Relaxed crystal structures

BiV3O9 (C2221), relaxed in r2SCAN+rVV10:
{"group": "C222_1", "cell": {"a": 8.949, "b": 11.639, "c": 7.445}, "sites": [["Bi", "4a", 0.1187, 0, 0], ["V", "4a", 0.7412, 0, 0], ["V", "8c", 0.0295, 0.3246, 0.4671], ["O", "4b", 0, 0.379, 0.25], ["O", "8c", 0.0168, 0.1848, 0.4669], ["O", "8c", 0.1254, 0.3874, 0.9215], ["O", "8c", 0.1515, 0.0289, 0.6784], ["O", "8c", 0.1964, 0.3714, 0.5381]]}

BiVMoO7 (P21), relaxed in r2SCAN+rVV10:
{"group": "P2_1", "cell": {"a": 5.147, "b": 5.198, "c": 9.562, "beta": 105.82}, "sites": [["Bi", "2a", 0.7643, 0.06, -0.003], ["V", "2a", 0.8805, 0.5093, 0.2717], ["Mo", "2a", 0.3844, 0.0047, 0.2712], ["O", "2a", 0.8112, 0.4734, 0.9924], ["O", "2a", 0.5676, 0.2741, 0.21], ["O", "2a", 0.6396, 0.7702, 0.2063], ["O", "2a", 0.1687, 0.6781, 0.2344], ["O", "2a", 0.0604, 0.1854, 0.2376], ["O", "2a", 0.933, 0.5185, 0.44], ["O", "2a", 0.5119, 0.0034, 0.4507]]}

BiVWO7 (P21), relaxed in r2SCAN+rVV10:
{"group": "P2_1", "cell": {"a": 5.154, "b": 5.206, "c": 9.543, "beta": 106.01}, "sites": [["Bi", "2a", 0.7669, 0.06, 1.0009], ["V", "2a", 0.8814, 0.505, 0.2733], ["W", "2a", 0.3856, 0.0007, 0.2699], ["O", "2a", 0.8077, 0.4743, 0.9892], ["O", "2a", 0.5679, 0.2758, 0.2091], ["O", "2a", 0.64, 0.7715, 0.2085], ["O", "2a", 0.1649, 0.6824, 0.2352], ["O", "2a", 0.0598, 0.1887, 0.2356], ["O", "2a", 0.9352, 0.512, 0.4417], ["O", "2a", 0.5118, 0.0049, 0.4526]]}

BaBi2V4O16 (P-3), relaxed in r2SCAN+rVV10:
{"group": "P-3", "cell": {"a": 5.289, "c": 14.292}, "sites": [["Ba", "1a", 0, 0, 0], ["Bi", "2c", 0, 0, 0.2691], ["V", "2d", "1/3", "2/3", 0.1364], ["V", "2d", "2/3", "1/3", 0.3864], ["O", "2d", "1/3", "2/3", 0.0213], ["O", "2d", "2/3", "1/3", 0.4968], ["O", "6g", 0.0548, 0.3221, 0.1677], ["O", "6g", 0.9693, 0.6576, 0.3432]]}

BaV4Sb2O16 (P-3), relaxed in r2SCAN+rVV10:
{"group": "P-3", "cell": {"a": 5.272, "c": 13.914}, "sites": [["Ba", "1a", 0, 0, 0], ["Sb", "2c", 0, 0, 0.2697], ["V", "2d", "1/3", "2/3", 0.1418], ["V", "2d", "2/3", "1/3", 0.3862], ["O", "2d", "1/3", "2/3", 0.0236], ["O", "2d", "2/3", "1/3", 0.4995], ["O", "6g", 0.0647, 0.3158, 0.1736], ["O", "6g", 0.9521, 0.6684, 0.3412]]}

BiVMoO7 (P-1), relaxed in r2SCAN+rVV10:
{"group": "P-1", "cell": {"a": 5.203, "b": 5.019, "c": 19.392, "alpha": 87.88, "beta": 92.96, "gamma": 90.27}, "sites": [["Bi", "2i", 0.0116, 0.2292, 0.0759], ["Bi", "2i", 0.5223, 0.219, 0.2243], ["V", "2i", 0.5199, 0.7403, 0.077], ["V", "2i", 0.0119, 0.7195, 0.2201], ["Mo", "2i", 0.2068, 0.0336, 0.3838], ["Mo", "2i", 0.7231, 0.5114, 0.3876], ["O", "2i", 0.7559, 0.8847, 0.0278], ["O", "2i", 0.2717, 0.611, 0.0293], ["O", "2i", 0.6587, 0.473, 0.1245], ["O", "2i", 0.371, 0.9806, 0.1238], ["O", "2i", 0.1729, 0.4457, 0.1863], ["O", "2i", 0.8731, 0.9552, 0.164], ["O", "2i", 0.2275, 0.8908, 0.2691], ["O", "2i", 0.7641, 0.6096, 0.2676], ["O", "2i", 0.4255, 0.3029, 0.3419], ["O", "2i", 0.9124, 0.1923, 0.3483], ["O", "2i", 0.0325, 0.694, 0.3917], ["O", "2i", 0.5212, 0.7999, 0.3865], ["O", "2i", 0.2229, 0.1265, 0.4654], ["O", "2i", 0.7094, 0.3798, 0.4675]]}

BiVWO7 (P-1), relaxed in r2SCAN+rVV10:
{"group": "P-1", "cell": {"a": 5.208, "b": 5.019, "c": 19.412, "alpha": 88.23, "beta": 92.71, "gamma": 89.81}, "sites": [["Bi", "2i", 0.0091, 0.2309, 0.0758], ["Bi", "2i", 0.519, 0.2221, 0.2238], ["V", "2i", 0.5183, 0.7414, 0.0766], ["V", "2i", 0.0102, 0.7245, 0.22], ["W", "2i", 0.2199, 0.0237, 0.3851], ["W", "2i", 0.729, 0.4988, 0.3867], ["O", "2i", 0.7544, 0.8853, 0.0279], ["O", "2i", 0.2705, 0.6121, 0.0292], ["O", "2i", 0.6574, 0.4748, 0.124], ["O", "2i", 0.37, 0.9824, 0.124], ["O", "2i", 0.171, 0.4495, 0.1857], ["O", "2i", 0.8719, 0.9591, 0.1638], ["O", "2i", 0.2254, 0.8961, 0.2689], ["O", "2i", 0.7623, 0.6158, 0.267], ["O", "2i", 0.4284, 0.3064, 0.3423], ["O", "2i", 0.9206, 0.2024, 0.3486], ["O", "2i", 0.0272, 0.703, 0.3919], ["O", "2i", 0.5208, 0.8011, 0.3852], ["O", "2i", 0.2288, 0.1247, 0.467], ["O", "2i", 0.7125, 0.3809, 0.4684]]}

Bi2V2WMoO14 (P-1), relaxed in r2SCAN+rVV10:
{"group": "P-1", "cell": {"a": 5.172, "b": 5.012, "c": 19.815, "alpha": 88.22, "beta": 96.81, "gamma": 89.65}, "sites": [["Bi", "2i", 0.0374, 0.1995, 0.0876], ["Bi", "2i", 0.5639, 0.1659, 0.2577], ["Mo", "2i", 0.5453, 0.7131, 0.0736], ["V", "2i", 0.0113, 0.6711, 0.22], ["W", "2i", 0.1968, 0.0014, 0.3876], ["V", "2i", 0.7095, 0.5023, 0.3923], ["O", "2i", 0.7553, 0.8997, 0.023], ["O", "2i", 0.2703, 0.5951, 0.0219], ["O", "2i", 0.6697, 0.4125, 0.1175], ["O", "2i", 0.3921, 0.9235, 0.1272], ["O", "2i", 0.1841, 0.3942, 0.1957], ["O", "2i", 0.8939, 0.8727, 0.1502], ["O", "2i", 0.1923, 0.8776, 0.2705], ["O", "2i", 0.7409, 0.5875, 0.2573], ["O", "2i", 0.4054, 0.299, 0.3445], ["O", "2i", 0.891, 0.1976, 0.3501], ["O", "2i", 0.0107, 0.6909, 0.3928], ["O", "2i", 0.5101, 0.7961, 0.3818], ["O", "2i", 0.2316, 0.1077, 0.4679], ["O", "2i", 0.7076, 0.399, 0.4669]]}

TlBi4V5W4O32 (P1), relaxed in r2SCAN+rVV10:
{"group": "P1", "cell": {"a": 5.116, "b": 5.112, "c": 22.393, "alpha": 83.98, "beta": 85.59, "gamma": 89.99}, "sites": [["Tl", "1a", 0.4962, 0.4995, -0.0001], ["Bi", "1a", 0.4565, 0.9297, 0.125], ["Bi", "1a", 0.8954, 0.8891, 0.2579], ["Bi", "1a", 0.0206, 0.5608, 0.8751], ["Bi", "1a", 0.0854, 0.1374, 0.7419], ["V", "1a", -0.0008, 0.0025, 0], ["V", "1a", 0.9638, 0.4401, 0.1264], ["V", "1a", 0.3898, 0.3874, 0.2528], ["V", "1a", 0.5313, 0.0519, 0.8735], ["V", "1a", 0.5801, 0.6411, 0.7472], ["W", "1a", 0.5248, 0.6352, 0.3979], ["W", "1a", 0.0251, 0.1233, 0.3989], ["W", "1a", 0.9433, 0.5229, 0.6012], ["W", "1a", 0.4345, 0.0248, 0.6016], ["O", "1a", 0.2383, 0.13, 0.0397], ["O", "1a", 0.7395, 0.8372, 0.0408], ["O", "1a", 0.1542, 0.7712, 0.9593], ["O", "1a", 0.8614, 0.27, 0.9601], ["O", "1a", 0.2292, 0.6064, 0.0834], ["O", "1a", 0.7325, 0.3242, 0.0845], ["O", "1a", 0.0748, 0.1625, 0.1674], ["O", "1a", 0.7968, 0.6585, 0.1682], ["O", "1a", 0.5694, 0.1228, 0.225], ["O", "1a", 0.276, 0.6227, 0.2023], ["O", "1a", 0.5722, 0.5594, 0.2955], ["O", "1a", 0.1178, 0.2548, 0.2936], ["O", "1a", 0.7473, 0.9413, 0.3606], ["O", "1a", 0.2361, 0.831, 0.372], ["O", "1a", 0.335, 0.3161, 0.4029], ["O", "1a", 0.8404, 0.4348, 0.39], ["O", "1a", 0.5239, 0.687, 0.4707], ["O", "1a", 0.9446, 1.0188, 0.4718], ["O", "1a", 0.6643, 0.7824, 0.9166], ["O", "1a", 0.3825, 0.2791, 0.9154], ["O", "1a", 0.2861, 0.9457, 0.8325], ["O", "1a", 0.7828, 0.224, 0.8318], ["O", "1a", 0.2939, 0.4575, 0.7749], ["O", "1a", 0.7738, 0.7494, 0.7978], ["O", "1a", 0.7878, 0.4665, 0.7044], ["O", "1a", 0.4781, 0.9178, 0.7065], ["O", "1a", 0.2217, 0.2963, 0.6393], ["O", "1a", 0.1226, 0.8067, 0.6264], ["O", "1a", 0.6303, 0.7129, 0.5967], ["O", "1a", 0.7415, 0.2031, 0.6114], ["O", "1a", 0.0481, 0.5283, 0.528], ["O", "1a", 0.3919, 0.1198, 0.5288]]}

Bi2CrV2WO14 (P-1), relaxed in r2SCAN+rVV10:
{"group": "P-1", "cell": {"a": 5.153, "b": 4.919, "c": 20.04, "alpha": 88.42, "beta": 95.65, "gamma": 89.16}, "sites": [["Bi", "2i", 0.0417, 0.222, 0.0908], ["Bi", "2i", 0.5724, 0.1741, 0.2578], ["Cr", "2i", 0.5323, 0.7277, 0.0762], ["V", "2i", 0.0222, 0.6918, 0.2218], ["W", "2i", 0.1994, 0.0038, 0.3878], ["V", "2i", 0.7126, 0.498, 0.3933], ["O", "2i", 0.7423, 0.8748, 0.0307], ["O", "2i", 0.2774, 0.623, 0.03], ["O", "2i", 0.6692, 0.4531, 0.1171], ["O", "2i", 0.4112, 0.9495, 0.126], ["O", "2i", 0.1841, 0.4102, 0.191], ["O", "2i", 0.915, 0.9212, 0.1597], ["O", "2i", 0.2196, 0.8741, 0.2747], ["O", "2i", 0.7481, 0.612, 0.259], ["O", "2i", 0.4071, 0.307, 0.3443], ["O", "2i", 0.8909, 0.1974, 0.3472], ["O", "2i", 0.0141, 0.6889, 0.3943], ["O", "2i", 0.5159, 0.8001, 0.3872], ["O", "2i", 0.2174, 0.1252, 0.4658], ["O", "2i", 0.7059, 0.3815, 0.4659]]}

Bi2CrV2WO14 (P-1), relaxed in r2SCAN+rVV10:
{"group": "P-1", "cell": {"a": 5.097, "b": 4.986, "c": 19.89, "alpha": 87.27, "beta": 95.45, "gamma": 89.24}, "sites": [["Bi", "2i", 0.0229, 0.2296, 0.0685], ["Bi", "2i", 0.5733, 0.2068, 0.2528], ["V", "2i", 0.5294, 0.7227, 0.0713], ["Cr", "2i", 0.0263, 0.7085, 0.2237], ["W", "2i", 0.2059, 0.0143, 0.3879], ["V", "2i", 0.719, 0.507, 0.3921], ["O", "2i", 0.7727, 0.8919, 0.0264], ["O", "2i", 0.256, 0.5977, 0.0226], ["O", "2i", 0.6621, 0.4545, 0.1185], ["O", "2i", 0.4057, 0.9431, 0.1206], ["O", "2i", 0.1839, 0.4371, 0.2021], ["O", "2i", 0.9251, 0.9054, 0.1603], ["O", "2i", 0.22, 0.8926, 0.2729], ["O", "2i", 0.7545, 0.6331, 0.2614], ["O", "2i", 0.4156, 0.3147, 0.3435], ["O", "2i", 0.8995, 0.2099, 0.3463], ["O", "2i", 0.0203, 0.7, 0.3933], ["O", "2i", 0.5201, 0.8065, 0.3851], ["O", "2i", 0.2247, 0.1227, 0.4671], ["O", "2i", 0.7115, 0.3898, 0.4657]]}

LaBi4CrV5W3O32 (P1), relaxed in r2SCAN+rVV10:
{"group": "P1", "cell": {"a": 5.096, "b": 5.097, "c": 22.735, "alpha": 84.02, "beta": 87.19, "gamma": 89.84}, "sites": [["Bi", "1a", 0.4962, 0.4995, -0.0001], ["La", "1a", 0.497, 0.9268, 0.1399], ["Bi", "1a", 0.9085, 0.8299, 0.2951], ["Bi", "1a", 0.0162, 0.5756, 0.8753], ["Bi", "1a", 0.0608, 0.1547, 0.7431], ["V", "1a", 0.0081, 0.0071, 0.0024], ["Cr", "1a", 0.9786, 0.4313, 0.1327], ["V", "1a", 0.3958, 0.3465, 0.2607], ["V", "1a", 0.5274, 0.0649, 0.8731], ["V", "1a", 0.557, 0.6591, 0.75], ["W", "1a", 0.4666, 0.6351, 0.4063], ["V", "1a", -0.0329, 0.1493, 0.4096], ["W", "1a", 0.9077, 0.549, 0.6063], ["W", "1a", 0.395, 0.0467, 0.6061], ["O", "1a", 0.2547, 0.1199, 0.0417], ["O", "1a", 0.7529, 0.8688, 0.0453], ["O", "1a", 0.1509, 0.7672, 0.9617], ["O", "1a", 0.8754, 0.2803, 0.9626], ["O", "1a", 0.2048, 0.5943, 0.0881], ["O", "1a", 0.7213, 0.3586, 0.0947], ["O", "1a", 0.0696, 0.1395, 0.163], ["O", "1a", 0.8568, 0.6255, 0.1793], ["O", "1a", 0.5842, 0.0761, 0.2405], ["O", "1a", 0.3474, 0.541, 0.1973], ["O", "1a", 0.523, 0.5601, 0.3048], ["O", "1a", 0.0944, 0.245, 0.2902], ["O", "1a", 0.7003, 0.9545, 0.3696], ["O", "1a", 0.1837, 0.848, 0.3802], ["O", "1a", 0.2818, 0.3254, 0.4114], ["O", "1a", 0.8003, 0.4522, 0.392], ["O", "1a", 0.4879, 0.6896, 0.4778], ["O", "1a", 0.885, 1.0639, 0.4758], ["O", "1a", 0.6641, 0.8, 0.916], ["O", "1a", 0.3883, 0.2917, 0.9161], ["O", "1a", 0.269, 0.9593, 0.8347], ["O", "1a", 0.77, 0.2414, 0.832], ["O", "1a", 0.2719, 0.4757, 0.7766], ["O", "1a", 0.7545, 0.765, 0.8007], ["O", "1a", 0.7597, 0.4834, 0.7079], ["O", "1a", 0.457, 0.9401, 0.7102], ["O", "1a", 0.1883, 0.3209, 0.6443], ["O", "1a", 0.083, 0.8329, 0.6338], ["O", "1a", 0.5891, 0.7351, 0.6023], ["O", "1a", 0.7034, 0.2303, 0.6136], ["O", "1a", 0.0117, 0.5673, 0.5348], ["O", "1a", 0.3323, 0.1329, 0.535]]}

BiVWO7 (P-1), relaxed in r2SCAN+rVV10:
{"group": "P-1", "cell": {"a": 5.19, "b": 5.056, "c": 39.11, "alpha": 89.15, "beta": 92.01, "gamma": 89.84}, "sites": [["Bi", "2i", 0.0097, 0.2452, 0.0375], ["Bi", "2i", 0.5268, 0.2371, 0.11], ["Bi", "2i", 0.5421, 0.718, 0.1848], ["Bi", "2i", 0.0477, 0.7196, 0.2584], ["V", "2i", 0.51, 0.7456, 0.0371], ["V", "2i", 0.0283, 0.7372, 0.1105], ["V", "2i", 0.0526, 0.2289, 0.1855], ["V", "2i", 0.5406, 0.2212, 0.2564], ["W", "2i", 0.7459, 0.5249, 0.3382], ["W", "2i", 0.253, 0.0033, 0.3387], ["W", "2i", 0.7389, 0.4894, 0.4443], ["W", "2i", 0.2386, 0.023, 0.4442], ["O", "2i", 0.7492, 0.887, 0.0138], ["O", "2i", 0.2584, 0.6099, 0.0139], ["O", "2i", 0.6564, 0.4906, 0.0606], ["O", "2i", 0.3753, 0.9946, 0.0607], ["O", "2i", 0.787, 0.5997, 0.1337], ["O", "2i", 0.2796, 0.8754, 0.1336], ["O", "2i", 0.8825, 0.9897, 0.0867], ["O", "2i", 0.1637, 0.4858, 0.0872], ["O", "2i", 0.2888, 0.3743, 0.1611], ["O", "2i", 0.8057, 0.0991, 0.1618], ["O", "2i", 0.1909, 0.964, 0.2085], ["O", "2i", 0.9036, 0.4687, 0.2092], ["O", "2i", 0.7028, 0.9445, 0.2396], ["O", "2i", 0.4032, 0.4491, 0.2285], ["O", "2i", 0.7528, 0.3974, 0.2807], ["O", "2i", 0.2907, 0.1138, 0.2797], ["O", "2i", 0.9545, 0.81, 0.3172], ["O", "2i", 0.4493, 0.7097, 0.3205], ["O", "2i", 0.5504, 0.2115, 0.3414], ["O", "2i", 0.0474, 0.3078, 0.3377], ["O", "2i", 0.7513, 0.6251, 0.3792], ["O", "2i", 0.2314, 0.8998, 0.3797], ["O", "2i", 0.024, 0.721, 0.4421], ["O", "2i", 0.5239, 0.7921, 0.4411], ["O", "2i", 0.4522, 0.2949, 0.4253], ["O", "2i", 0.952, 0.2219, 0.4253], ["O", "2i", 0.7379, 0.4017, 0.4859], ["O", "2i", 0.2409, 0.1014, 0.4858]]}
